Relaxed point defects in Sc3Si5 (P-62m)

Each is one defect in a periodic cell, named by the atoms that it adds and removes. Nearby atoms may have rearranged, and its site needn't be the most stable one. Unless it was free, the lattice is the bulk crystal's, which may come from another functional.

One Si vacancy (Sc18Si29), relaxed in r2SCAN:
47
Lattice="6.3018 0 -7.7682 -3.1509 5.4575 -7.7682 3.1509 5.4575 7.7682" pbc="T T T"
Si 1.58 5.457 -13.583
Si 3.939 4.068 -9.705
Si 3.939 6.847 -9.705
Si 1.549 5.457 -9.627
Sc 5.173 1.954 -7.763
Sc 2.004 3.423 -7.786
Sc -0.9 5.457 -7.797
Sc 5.397 5.457 -7.781
Sc 2.004 7.492 -7.786
Sc 5.173 8.961 -7.763
Si 3.153 1.797 -5.825
Si 6.258 3.648 -5.823
Si 0.141 3.79 -5.827
Si 3.907 4.072 -5.827
Si 3.907 6.843 -5.827
Si 0.141 7.125 -5.827
Si 6.258 7.267 -5.823
Si 3.153 9.118 -5.825
Sc 5.168 1.952 -3.877
Sc 2.006 3.434 -3.868
Sc -0.898 5.457 -3.853
Sc 5.394 5.457 -3.875
Sc 2.006 7.481 -3.868
Sc 5.168 8.963 -3.877
Si 0.791 1.384 -1.955
Si 1.549 5.457 -2
Si 7.86 5.457 -1.964
Si 0.791 9.531 -1.955
Si 3.143 1.82 -1.945
Si -0.011 3.632 -1.932
Si 6.297 3.649 -1.949
Si 3.943 4.074 -1.933
Si 3.943 6.841 -1.933
Si -0.011 7.283 -1.932
Si 6.297 7.266 -1.949
Si 3.143 9.095 -1.945
Sc 2 3.475 0.014
Sc 5.417 5.457 0.009
Sc 2 7.44 0.014
Si 0.876 1.446 1.942
Si 3.945 4.024 1.943
Si 1.524 5.457 1.932
Si 3.945 6.891 1.943
Si 0.876 9.469 1.942
Sc 2.002 3.465 3.86
Sc 5.413 5.457 3.879
Sc 2.002 7.45 3.86
